Relaxed crystal structures

CaInSe2 (Fd-3m), relaxed in r2SCAN+rVV10:
{"group": "Fd-3m", "origin": 2, "cell": {"a": 11.827}, "sites": [["Ca", "16c", 0, 0, 0], ["In", "16d", 0.5, 0.5, 0.5], ["Se", "32e", 0.2493, 0.2493, 0.2493]]}

In3Br4 (Pm-3m), relaxed in r2SCAN+rVV10:
{"group": "Pm-3m", "cell": {"a": 6.163}, "sites": [["In", "3c", 0, 0.5, 0.5], ["Br", "1b", 0.5, 0.5, 0.5], ["Br", "3d", 0.5, 0, 0]]}

In3Br4 (Pm-3m), no spin, relaxed in r2SCAN+rVV10:
{"group": "Pm-3m", "cell": {"a": 6.165}, "sites": [["In", "3c", 0, 0.5, 0.5], ["Br", "1b", 0.5, 0.5, 0.5], ["Br", "3d", 0.5, 0, 0]]}

LiIn2S4 (Fd-3m), relaxed in LDA:
{"group": "Fd-3m", "origin": 2, "cell": {"a": 10.504}, "sites": [["Li", "8a", 0.125, 0.125, 0.125], ["In", "16d", 0.5, 0.5, 0.5], ["S", "32e", 0.2543, 0.2543, 0.2543]]}

InF2 (Fm-3m), relaxed in r2SCAN+rVV10:
{"group": "Fm-3m", "cell": {"a": 5.566}, "sites": [["In", "4a", 0, 0, 0], ["F", "8c", 0.25, 0.25, 0.25]]}

In5F12 (Im-3), relaxed in r2SCAN+rVV10:
{"group": "Im-3", "cell": {"a": 8.382}, "sites": [["In", "2a", 0, 0, 0], ["In", "8c", 0.25, 0.25, 0.25], ["F", "24g", 0, 0.2198, 0.268]]}

Cs3In5F12 (Im-3m), relaxed in r2SCAN+rVV10:
{"group": "Im-3m", "cell": {"a": 9.078}, "sites": [["Cs", "6b", 0, 0.5, 0.5], ["In", "2a", 0, 0, 0], ["In", "8c", 0.25, 0.25, 0.25], ["F", "24h", 0, 0.2528, 0.2528]]}

Cs3In5F12 (P-4m2), no spin, relaxed in r2SCAN+rVV10:
{"group": "P-4m2", "cell": {"a": 6.442, "c": 9.569}, "sites": [["In", "1a", 0, 0, 0], ["Cs", "1b", 0.5, 0.5, 0], ["Cs", "1c", 0.5, 0.5, 0.5], ["Cs", "1d", 0, 0, 0.5], ["In", "2g", 0, 0.5, 0.212], ["In", "2g", 0, 0.5, 0.7483], ["F", "2g", 0, 0.5, 0.4267], ["F", "2g", 0, 0.5, -0.009], ["F", "8l", 0.2246, 0.2681, 0.2075]]}

CaIn3F8 (Pm-3m), relaxed in r2SCAN+rVV10:
{"group": "Pm-3m", "cell": {"a": 5.535}, "sites": [["Ca", "1a", 0, 0, 0], ["In", "3c", 0, 0.5, 0.5], ["F", "8g", 0.2483, 0.2483, 0.2483]]}

CdIn5S8 (F-43m), relaxed in r2SCAN+rVV10:
{"group": "F-43m", "cell": {"a": 10.934}, "sites": [["Cd", "4a", 0, 0, 0], ["In", "4c", 0.25, 0.25, 0.25], ["In", "16e", 0.6265, 0.6265, 0.6265], ["S", "16e", 0.3838, 0.3838, 0.3838], ["S", "16e", 0.8664, 0.8664, 0.8664]]}

CdIn5O8 (F-43m), relaxed in r2SCAN+rVV10:
{"group": "F-43m", "cell": {"a": 9.199}, "sites": [["Cd", "4a", 0, 0, 0], ["In", "4c", 0.25, 0.25, 0.25], ["In", "16e", 0.6258, 0.6258, 0.6258], ["O", "16e", 0.3854, 0.3854, 0.3854], ["O", "16e", 0.8619, 0.8619, 0.8619]]}
